Relaxed point defects in Ba2LaTaCu2O9 (P4/mmm)

Each is one defect in a periodic cell, named by the atoms that it adds and removes. Nearby atoms may have rearranged, and its site needn't be the most stable one. Unless it was free, the lattice is the bulk crystal's, which may come from another functional.

One O vacancy (Ba16Cu16La8O71Ta8), relaxed in r2SCAN:
119
Lattice="7.932 -7.932 0 7.932 7.932 0 0 0 12.0462" pbc="T T T"
O 7.932 -5.944 0
Ta 3.966 -3.966 0
O 5.949 -3.965 0
Ta 7.932 -3.977 0
O 9.915 -3.965 0
O 3.967 -1.983 0
O 7.932 -1.989 0
O 11.897 -1.983 0
Ta 0 0 0
O 1.988 0 0
Ta 3.955 0 0
O 5.943 0 0
Ta 7.932 0 0
O 9.921 0 0
Ta 11.909 0 0
O 13.876 0 0
O 3.967 1.983 0
O 7.932 1.989 0
O 11.897 1.983 0
Ta 3.966 3.966 0
O 5.949 3.965 0
Ta 7.932 3.977 0
O 9.915 3.965 0
O 7.932 5.944 0
O 0 0 1.935
O 3.966 -3.966 1.969
O 7.932 -3.997 1.977
O 3.935 0 1.977
O 7.932 0 1.955
O 11.929 0 1.977
O 3.966 3.966 1.969
O 7.932 3.997 1.977
Ba 5.977 -5.977 2.328
Ba 1.955 -1.955 2.328
Ba 5.946 -1.986 2.29
Ba 9.918 -1.986 2.29
Ba 1.955 1.955 2.328
Ba 5.946 1.986 2.29
Ba 9.918 1.986 2.29
Ba 5.977 5.977 2.328
Cu 3.966 -3.966 4.11
Cu 7.932 -3.959 4.141
Cu 3.973 0 4.141
Cu 7.932 0 4.111
Cu 11.891 0 4.141
Cu 3.966 3.966 4.11
Cu 7.932 3.959 4.141
O 5.956 -3.965 4.211
O 9.908 -3.965 4.211
O 3.967 -1.976 4.211
O 7.932 -1.956 4.192
O 11.897 -1.976 4.211
O 5.976 0 4.192
O 9.888 0 4.192
O 3.967 1.976 4.211
O 7.932 1.956 4.192
O 11.897 1.976 4.211
O 5.956 3.965 4.211
O 9.908 3.965 4.211
Cu 0 0 4.282
O 7.932 -6.033 4.397
O 1.899 0 4.397
O 13.965 0 4.397
O 7.932 6.033 4.397
La 5.864 -5.864 6.023
O 3.966 -3.966 6.023
O 7.932 -3.84 6.024
La 2.068 -2.068 6.023
La 5.974 -1.958 6.023
La 9.89 -1.958 6.023
O 4.092 0 6.024
O 7.932 0 6.024
O 11.772 0 6.024
La 5.974 1.958 6.023
La 9.89 1.958 6.023
La 2.068 2.068 6.023
O 7.932 3.84 6.024
O 3.966 3.966 6.023
La 5.864 5.864 6.023
O 7.932 -6.033 7.65
O 1.899 0 7.65
O 13.965 0 7.65
O 7.932 6.033 7.65
O 5.956 -3.965 7.836
O 9.908 -3.965 7.836
O 3.967 -1.976 7.836
O 11.897 -1.976 7.836
Cu 0 0 7.764
O 3.967 1.976 7.836
O 11.897 1.976 7.836
O 5.956 3.965 7.836
O 9.908 3.965 7.836
Cu 3.966 -3.966 7.936
Cu 7.932 -3.959 7.906
O 7.932 -1.956 7.855
Cu 3.973 0 7.906
O 5.976 0 7.855
Cu 7.932 0 7.938
O 9.888 0 7.855
Cu 11.891 0 7.906
O 7.932 1.956 7.855
Cu 3.966 3.966 7.936
Cu 7.932 3.959 7.906
Ba 5.977 -5.977 9.718
Ba 1.955 -1.955 9.718
Ba 1.955 1.955 9.718
Ba 5.977 5.977 9.718
Ba 5.945 -1.987 9.757
Ba 9.919 -1.987 9.757
Ba 5.945 1.987 9.757
Ba 9.919 1.987 9.757
O 3.966 -3.966 10.078
O 7.932 -3.997 10.07
O 0 0 10.112
O 3.935 0 10.07
O 7.932 0 10.09
O 11.929 0 10.07
O 3.966 3.966 10.078
O 7.932 3.997 10.07
